Relaxed structures: amorphous Si63Ca37 oxynitride with 52% N

A learned potential made each cell by melting and quenching, and DFT then relaxed it at 0 K.

A cell of the glass, with its volume free (Ca16N30O27Si28), relaxed in r2SCAN+rVV10:
101
Lattice="10.8894 0 0 0 10.8894 0 0 0 10.8894" pbc="T T T"
N 4.132 0.356 0.019
Si 8.412 4.77 0.192
Si 2.547 0.934 0.301
O 9.996 4.429 0.356
O 1.476 10.654 0.416
N 2.28 4.181 0.519
Si 5.841 3.29 0.555
N 7.602 3.329 0.616
Si 2.13 5.908 0.553
Si 5.015 6.188 0.823
N 9.07 9.672 1.136
N 6.497 10.461 1.212
Ca 10.581 0.818 1.29
O 5.328 4.658 1.302
O 3.491 6.509 1.355
Si 5.129 0.48 1.501
O 8.219 5.851 1.478
O 5.926 7.306 1.484
N 0.843 6.104 1.621
O 2.809 1.807 1.659
Si 0.035 4.571 1.746
Ca 9.952 7.659 1.662
N 5.787 2.099 1.83
Si 2.223 3.293 2.092
Si 7.948 10.435 2.113
Si 7.52 2.537 2.186
N 0.543 3.017 2.256
N 8.482 1.209 2.464
O 4.425 10.872 2.918
Si 8.403 5.267 3.047
O 9.978 4.861 3.094
N 3.041 4.118 3.309
N 7.589 3.805 3.385
Ca 2.323 6.633 3.484
N 2.249 9.24 3.499
Ca 6.318 7.676 3.64
N 7.86 9.532 3.598
Ca 5.225 3.422 3.697
O 10.503 10.264 3.983
Ca 9.802 2.589 4.103
Si 3.611 10.015 4.135
N 8.298 6.512 4.186
O 0.087 7.625 4.195
Si 0.839 9.189 4.308
O 4.69 8.826 4.571
Ca 6.191 10.724 4.649
Si 9.005 9.972 4.729
Si 3.165 4.356 5.02
N 4.764 5.324 5.185
Si 9.592 7.085 5.151
O 8.632 0.605 5.312
O 1.984 5.381 5.443
N 3.815 0.129 5.582
N 6.136 1.838 5.828
Ca 7.442 4.824 5.771
N 3.401 2.902 5.85
N 9.424 8.704 5.916
O 1.178 9.467 5.907
Si 4.444 1.635 6.116
O 8.608 3.012 6.236
Si 7.743 1.628 6.358
O 9.784 5.993 6.374
O 6.791 9.673 6.552
Si 5.092 5.74 6.781
Ca 4.632 8.976 6.936
Si 10.832 9.031 6.88
Ca 1.84 0.924 7.235
N 6.494 6.633 7.366
Ca 1.333 5.832 7.467
O 3.79 6.523 7.592
O 10.664 1.906 7.748
N 5.681 4.359 7.785
O 0.39 7.825 7.803
O 10.688 10.346 7.787
N 8.084 0.833 7.873
O 4.254 1.645 7.999
Si 7.195 10.154 8.039
Ca 9.669 3.823 8.146
Si 9.789 0.721 8.391
Ca 8.978 7.297 8.352
Si 4.686 3.238 8.629
O 3.026 10.299 8.571
Si 6.47 5.614 8.792
N 3.313 4.219 8.89
N 5.734 10.325 8.873
O 0.725 4.181 8.978
Si 4.326 0.2 9.179
Si 3.644 5.922 9.168
N 8.088 9.243 9.182
N 7.993 5.355 9.538
Si 1.985 3.613 9.817
Ca 1.491 8.897 9.752
O 2.077 1.952 9.926
N 2.309 6.618 9.894
N 9.701 0.444 10.034
N 5.473 2.711 9.975
N 5.187 6.205 9.956
Ca 7.328 1.103 10.255
O 10.297 8.332 10.273
Si 9.309 9.66 10.35
Ca 6.26 8.726 10.63

A cell of the glass, with its volume free (Ca17N30O28Si28), relaxed in r2SCAN+rVV10:
103
Lattice="10.8763 0 0 0 10.8763 0 0 0 10.8763" pbc="T T T"
N 3.14 7.624 -0.001
Si 2.474 9.248 0.058
N 1.649 3.056 0.248
Ca 4.915 1.877 0.38
O 8.894 5.412 0.429
N 5.757 8.388 0.45
O 6.174 0.065 0.95
N 0.854 5.747 0.943
O 3.662 10.166 0.869
O 8.729 2.104 0.993
Si 10.489 9.869 0.999
Si 1.811 7.183 1.108
Ca 7.848 7.246 1.08
N 1.135 8.85 1.147
O 5.932 5.566 1.22
Si 5.212 9.659 1.413
N 10.87 0.592 1.463
Ca 7.58 3.933 1.468
Si 1.251 4.103 1.485
O 9.272 9.111 1.829
Si 9.918 1.864 2.077
N 10.622 3.571 2.273
Ca 2.145 0.349 2.437
N 4.211 1.865 2.519
N 2.531 4.343 2.644
O 2.355 6.994 2.683
Ca 4.823 6.861 2.76
Ca 7.594 10.607 2.827
O 9.139 6.223 2.982
N 5.496 9.22 3.04
Si 9.946 4.85 3.331
O 6.837 2.501 3.376
Si 3.142 2.911 3.382
N 9.233 1.383 3.602
Si 2.179 5.66 3.687
Ca 10.398 8 3.705
Si 5.305 1.989 3.82
O 1.846 2.085 3.853
O 0.533 5.489 4.043
N 3.079 9.939 4.113
O 0.518 10.256 4.133
O 5.976 5.563 4.262
N 8.969 4.006 4.436
Si 4.701 9.898 4.415
Si 8.154 2.533 4.491
Si 9.992 0.175 4.588
N 4.368 3.241 4.626
O 8.929 9.808 4.611
N 5.565 0.527 4.74
N 3.32 5.815 4.884
Ca 0.331 3.157 5.14
Si 4.75 4.882 5.072
Si 1.819 9.822 5.124
Ca 7.86 5.845 5.526
O 1.333 8.341 5.655
N 10.378 1.013 5.945
O 9.894 7.234 5.911
O 4.789 9.11 5.92
N 7.496 2.051 5.979
Si 6.278 0.882 6.299
O 1.907 10.682 6.541
Ca 8.534 8.861 6.585
O 1.662 2.379 6.718
O 5.035 4.825 6.699
Si 0.34 7.635 6.813
Si 0.833 1.041 6.95
Ca 3.6 3.097 7.043
Ca 3.63 6.824 7.023
N 6.63 7.508 6.999
O 10.539 4.296 7.117
N 6.84 10.383 7.242
O 5.197 1.579 7.318
Si 5.79 8.96 7.252
N 1.309 6.49 7.536
Ca 8.87 1.019 7.602
N 7.996 5.341 7.949
Ca 6.531 3.478 8.032
N 10.576 8.839 7.969
Si 0.83 5.033 8.137
Ca 3.557 0.097 8.274
Si 9.303 4.362 8.306
N 0.219 0.845 8.487
Si 7.116 6.718 8.452
O 2.228 4.277 8.605
O 8.742 2.886 8.696
N 4.833 8.898 8.708
Si 0.409 10.156 9.032
N 8.042 7.916 9.321
O 3.619 2.243 9.378
N 10.578 4.751 9.425
Si 9.646 8.345 9.399
N 5.621 6.307 9.457
N 1.978 9.957 9.553
Ca 6.959 9.902 9.889
Si 2.772 3.502 9.987
Si 4.796 7.776 10.058
Ca 10.486 2.224 10.239
N 9.965 9.864 10.196
O 10.483 7.283 10.27
O 6.239 3.637 10.368
Si 5.429 5.036 10.637
O 3.854 4.564 10.66
Si 10.359 5.748 10.764

A cell of the glass, with its volume free (Ca17N30O28Si28), relaxed in r2SCAN+rVV10:
103
Lattice="11.0079 0 0 0 11.0079 0 0 0 11.0079" pbc="T T T"
O 5.264 0.69 0.227
N 7.822 7.349 0.328
N 0.864 4.258 0.446
O 3.716 4.546 0.396
Ca 1.456 8.893 0.43
Si 4.672 10.212 0.357
Ca 7.317 1.558 0.456
Si 2.269 5.325 0.555
Si 9.42 10.596 0.666
N 7.794 10.138 0.938
O 10.573 6.556 1.733
N 1.859 0.936 1.895
N 4.083 9.805 1.918
Ca 9.321 4.461 2.08
Ca 9.248 8.222 2.195
N 10.108 10.559 2.152
N 2.257 5.924 2.266
N 5.077 7.162 2.426
O 8.045 2.472 2.56
N 6.942 4.849 2.697
Si 2.845 10.785 2.691
Si 0.487 0.221 2.803
Si 0.636 6.167 2.873
N 1.479 9.739 3.035
O 5.684 1.942 3.065
Ca 1.684 3.15 3.108
Si 6.771 3.245 3.236
Si 3.567 6.53 3.189
Si 4.721 8.749 3.154
Ca 7.546 10.973 3.247
Si 6.039 6.059 3.483
N 0.11 4.851 3.865
N 0.201 1.407 4.009
N 4.506 5.447 4.131
N 3.337 8.037 4.116
N 3.516 0.21 4.152
N 0.694 7.274 4.199
O 8.514 8.819 4.181
N 5.912 9.352 4.187
Si 4.559 1.509 4.295
Si 1.655 8.674 4.37
N 3.551 2.847 4.498
O 6.276 3.611 4.905
N 6.751 6.762 4.901
Si 7.129 8.417 4.93
O 8.643 0.67 4.975
Si 4.6 4.007 4.995
Si 9.916 1.692 5.068
Si 0.491 5.878 5.23
O 9.23 3.149 5.328
O 5.467 1.127 5.606
Ca 8.266 5.118 5.799
N 1.173 9.449 5.778
Ca 9.749 9.837 5.778
Ca 1.809 1.069 5.881
O 2.046 5.548 5.886
Ca 4.488 10.183 5.92
Ca 4.55 6.77 6.27
Ca 7.319 1.957 6.48
N 10.382 5.956 6.503
O 7.45 8.941 6.535
O 10.588 1.32 6.567
O 4.304 4.419 6.579
O 1.833 3.119 6.95
Si 2.658 4.462 6.991
Ca 10.614 3.534 7.258
Si 1.132 9.119 7.44
O 7.892 0.248 7.805
O 8.19 3.776 7.836
Si 7.043 9.893 7.868
N 2.569 10.092 7.904
Si 10.818 6.515 8.046
N 10.502 9.519 7.971
N 1.237 7.497 8.106
N 5.418 9.933 8.059
O 2.816 5.201 8.422
N 4.007 7.566 8.469
Ca 10.007 0.745 8.692
Si 4.034 9.233 8.682
O 0.225 5.17 8.88
Si 2.582 6.766 8.967
N 9.533 7.115 9.061
Si 9.628 8.792 9.183
Si 7.72 4.132 9.344
O 7.889 9.182 9.265
O 10.667 2.817 9.421
O 7.067 5.685 9.372
Si 2.41 10.996 9.392
O 2.785 1.543 9.492
O 6.678 3.089 9.973
O 0.937 10.82 10.019
Si 10.757 4.266 10.16
Si 8.438 6.335 10.163
N 3.459 9.894 10.22
Ca 4.425 2.69 10.348
N 9.051 4.699 10.465
N 2.375 6.765 10.648
O 10.018 9.273 10.732
O 9.446 0.98 10.874
Ca 5.104 6.523 10.937
O 5.669 8.927 10.914
Ca 0.949 1.822 10.999
Si 7.294 8.89 10.963

A cell of the glass, with its volume free (Ca16N30O27Si28), relaxed in r2SCAN+rVV10:
101
Lattice="10.9286 0 0 0 10.9286 0 0 0 10.9286" pbc="T T T"
Ca 3.58 6.361 0.04
Ca 0.643 4.36 0.339
Si 7.178 8.702 0.259
O 8.494 9.811 0.312
O 1.855 1.133 0.394
Ca 6.155 3.498 0.57
N 7.995 7.283 0.619
Si 9.271 0.273 0.804
N 8.163 1.616 0.781
Si 3.002 2.197 0.897
Ca 10.17 8.193 1.125
N 5.89 8.979 1.351
O 7.997 4.732 1.477
O 2.027 5.734 1.483
O 4.374 1.3 1.579
N 10.429 10.621 1.865
Si 7.888 6.285 1.992
N 2.661 3.008 2.344
Si 5.375 7.928 2.585
N 3.604 7.624 2.682
Ca 8.322 2.83 2.8
N 6.255 6.372 2.817
O 10.485 2.276 2.889
Si 4.178 2.494 2.857
N 5.614 3.4 2.921
Si 2.722 6.153 2.852
Ca 5.835 10.828 2.873
N 9.228 6.805 2.968
Si 10.888 0.698 3.122
Si 5.5 4.969 3.585
O 1.489 1.056 3.8
N 3.829 5.204 3.885
N 5.375 8.879 4.022
O 1.614 6.163 4.114
N 7.487 0.662 4.166
O 4.063 1.459 4.212
Ca 0.988 3.361 4.217
Si 3.747 8.51 4.29
Si 9.099 7.336 4.51
N 10.273 10.838 4.514
Si 2.73 0.49 4.65
N 2.77 9.803 4.619
O 8.29 8.835 4.658
Si 8.602 10.465 4.798
N 8.338 3.218 5.093
O 6.113 4.894 5.198
Si 2.898 5.887 5.225
Ca 6.23 7.406 5.533
Si 7.644 1.698 5.555
N 3.509 7.405 5.623
N 8.353 6.211 5.687
O 10.272 7.625 5.711
Si 7.706 4.599 5.779
Ca 4.4 3.191 5.931
Si 10.387 0.731 6.021
O 0.057 2.216 6.143
Ca 1.321 8.598 6.103
O 2.73 1.043 6.264
N 2.501 4.728 6.322
N 8.716 0.432 6.391
N 6.316 1.984 6.62
O 0.46 10.672 6.924
Si 9.265 7.027 6.963
O 5.926 8.928 7.137
Ca 5.012 10.922 7.136
O 7.765 4.258 7.416
Si 1.908 0.299 7.524
Ca 10.209 3.5 7.848
Ca 4.031 7.708 7.839
O 10.085 5.92 7.878
N 8.512 8.14 7.921
Si 6.977 2.834 7.964
O 3.298 3.042 8.009
Si 2.585 4.546 7.997
N 2.789 9.883 7.987
N 6.188 6.543 8.144
Si 6.844 8.125 8.295
N 1.288 7.625 8.354
O 3.805 5.528 8.685
Ca 8.561 10.489 8.69
O 1.422 1.23 8.776
N 8.108 1.983 8.829
N 5.713 3.604 8.853
Si 0.468 6.285 8.946
N 1.233 4.753 8.954
Si 5.473 5.326 9.02
O 4.702 1.051 9.139
Si 1.994 8.908 9.184
Si 4.299 2.607 9.253
N 6.557 9.095 9.649
Ca 8.472 5.735 9.973
O 3.247 8.379 10.103
O 0.994 9.841 10.121
Si 0.845 0.555 10.178
O 9.659 3.659 10.203
N 10.129 0.872 10.274
Si 8.938 2.189 10.269
O 10.695 6.448 10.422
O 5.641 5.548 10.619
Ca 4.629 10.162 10.561
N 3.673 3.187 10.679

A cell of the glass, with its volume free (Ca17N30O28Si28), relaxed in r2SCAN+rVV10:
103
Lattice="10.9676 0 0 0 10.9676 0 0 0 10.9676" pbc="T T T"
Si 5.764 3.351 0.208
Ca 0 8.952 0.187
N 1.128 0.369 0.384
Si 4.926 8.906 0.391
N 6.409 9.782 0.528
N 3.688 10.049 0.753
Si 8.907 7.247 1.257
N 7.906 0.549 1.397
O 7.544 6.417 1.408
O 4.79 7.636 1.449
Si 9.138 1.774 1.455
N 5.821 4.13 1.671
O 1.085 7.654 1.73
N 8.96 8.826 1.788
Ca 3.529 4.147 1.944
Si 7.56 9.758 1.886
Si 1.005 1.026 2.013
N 8.56 3.342 2.006
Ca 5.143 0.516 2.193
O 1.414 2.651 2.26
O 10.34 1.091 2.433
O 9.969 6.088 2.367
Ca 2.85 8.816 2.544
O 1.501 5.177 2.649
Si 7.017 3.718 2.765
Si 0.65 6.624 2.888
O 1.811 0.081 2.998
O 3.957 2.191 2.988
Si 9.327 4.554 3.05
N 6.39 9.505 3.14
Ca 6.205 6.883 3.247
Si 1.017 3.771 3.442
O 6.471 2.438 3.676
N 7.819 4.902 3.81
N 10.466 3.884 3.979
Si 4.866 2.895 4.136
N 4.783 4.59 4.141
N 0.894 7.184 4.45
Si 6.904 9.514 4.735
Ca 9.916 0.629 4.766
O 2.011 3.595 4.768
N 2.86 9.266 4.873
O 10.954 9.719 4.925
Ca 2.557 0.754 5.025
O 7.829 10.798 4.981
Si 1.237 8.729 5.089
O 7.569 8.108 5.212
Si 7.933 4.741 5.525
N 4.503 7.007 5.525
N 4.654 2.032 5.55
Si 5.02 5.39 5.603
Si 4.099 8.601 5.814
O 0.338 2.011 5.934
O 5.533 9.59 5.867
Ca 6.863 1.427 6.091
O 9.242 5.622 6.07
Ca 9.65 8.128 6.116
O 8.138 3.229 6.162
Si 1.289 3.278 6.245
N 6.582 5.409 6.242
Ca 2.248 6.308 6.462
O 4.168 4.551 6.833
O 1.086 8.39 6.809
Si 4.228 2.848 6.943
N 0.692 4.616 7.096
N 1.88 0.02 7.184
Ca 6.561 7.509 7.21
O 8.885 0.396 7.325
N 2.57 2.658 7.303
Si 10.134 5.257 7.43
N 3.582 8.73 7.481
Ca 9.875 2.313 7.643
Si 1.994 9.462 7.731
Ca 6.965 4.158 8.144
O 10.151 6.74 8.115
Si 2.034 1.294 8.229
N 5.257 2.196 8.152
N 8.575 8.786 8.35
Ca 5.113 10.427 8.316
O 9.308 4.306 8.464
Si 8.798 10.418 8.63
O 2.81 6.475 8.886
O 7.53 6.423 8.991
N 0.751 1.971 9.056
Ca 2.215 4.31 9.14
Si 3.404 7.964 9.069
Si 8.921 7.309 9.158
O 7.45 0.148 9.389
N 3.284 0.822 9.468
N 2.105 9.213 9.503
Si 4.501 2.038 9.695
O 10.093 10.701 9.667
N 4.904 8.265 9.768
Si 10.914 1.131 10.245
O 6.934 4.039 10.292
N 4.152 3.549 10.48
Si 2.593 10.606 10.582
Ca 9.076 4.447 10.73
N 9.604 7.037 10.693
Ca 6.014 6.246 10.788
Si 6.945 0.348 10.935
N 5.729 1.577 10.909
N 9.809 2.162 10.946

A cell of the glass, with its volume free (Ca16N30O27Si28), relaxed in r2SCAN+rVV10:
101
Lattice="10.9908 0 0 0 10.9908 0 0 0 10.9908" pbc="T T T"
O 7.577 8.95 0.05
O 7.953 6.341 0.091
N 6.495 1.939 0.215
Si 10.884 5.396 0.317
O 1.497 5.044 0.668
N 9.184 2.032 0.917
Ca 2.068 9.425 0.993
Si 2.442 6.4 1.058
Si 10.582 1.218 1.348
Si 7.679 2.525 1.258
O 10.49 10.532 1.338
N 4.41 3.095 1.445
Si 5.442 1.794 1.546
Ca 2.178 2.422 1.572
N 7.594 4.199 1.692
O 3.811 5.723 1.735
Si 8.265 5.797 1.669
N 10.042 5.74 1.859
Ca 6.277 8.734 1.954
N 1.474 7.278 2.162
O 3.898 9.025 2.195
N 5.273 0.272 2.342
O 9.93 8.331 2.383
Si 4.126 4.325 2.575
N 2.343 0.211 2.673
N 0.217 1.799 2.795
N 6.87 2.107 2.84
N 7.41 6.689 2.801
Si 10.906 7.024 2.763
Si 9.77 9.938 2.815
N 8.17 10.46 2.839
Si 3.821 10.482 2.927
Si 6.81 0.349 3.301
Si 7.006 3.813 3.322
O 2.936 3.837 3.523
N 5.523 4.74 3.522
Ca 10.321 3.791 3.643
Si 1.01 0.553 3.74
Si 6.237 6.387 3.972
Ca 2.947 7.768 4.082
N 10.786 10.329 4.105
N 5.467 7.854 4.242
N 8.129 3.999 4.531
N 10.969 6.713 4.475
O 4.009 10.09 4.531
N 6.468 10.76 4.855
Si 5.463 9.36 5.031
O 1.525 0.933 5.241
O 0.623 4.121 5.402
Ca 4.055 4.327 5.487
O 2.593 5.931 5.486
Ca 8.703 10.738 5.522
Si 1.01 5.676 5.614
O 6.333 5.719 5.628
Si 7.819 4.914 5.892
Si 10.086 7.066 5.921
O 8.617 6.373 5.993
O 2.469 8.509 6.246
O 9.671 8.613 6.394
Ca 5.002 0.727 6.544
Ca 0.93 10.098 6.469
O 9.252 1.731 6.699
Ca 1.269 2.466 6.72
N 5.283 9.189 6.701
O 3.679 2.604 6.913
N 0.181 6.31 6.995
Si 3.709 8.892 7.186
N 7.949 4.243 7.416
Ca 6.266 7.207 7.372
O 6.723 1.703 7.547
Si 8.058 2.592 7.64
O 3.143 10.283 7.895
Si 9.723 0.86 8.126
Si 9.32 8.899 8.065
N 8.749 10.467 8.062
N 0.394 0.787 8.203
O 3.843 7.66 8.315
Si 3.802 2.638 8.557
Ca 9.48 5.61 8.612
Ca 1.449 7.258 8.746
N 8.212 7.716 8.697
O 10.792 8.82 8.754
O 4.494 1.156 8.999
O 2.225 2.49 9.041
N 8.938 2.066 9.109
O 4.527 3.937 9.08
Si 3.677 10.733 9.449
Ca 6.833 0.29 9.528
Si 1.302 1.166 9.593
Si 4.308 7.986 9.93
O 5.785 7.096 9.954
N 4.773 9.604 10.016
Si 7.376 7.615 10.17
N 2.322 0.072 10.343
Si 9.859 2.673 10.426
N 10.076 4.294 10.372
O 10.92 6.76 10.413
N 0.324 1.777 10.85
Ca 5.659 4.421 10.81
N 2.986 7.362 10.761
Ca 9.914 8.709 10.935
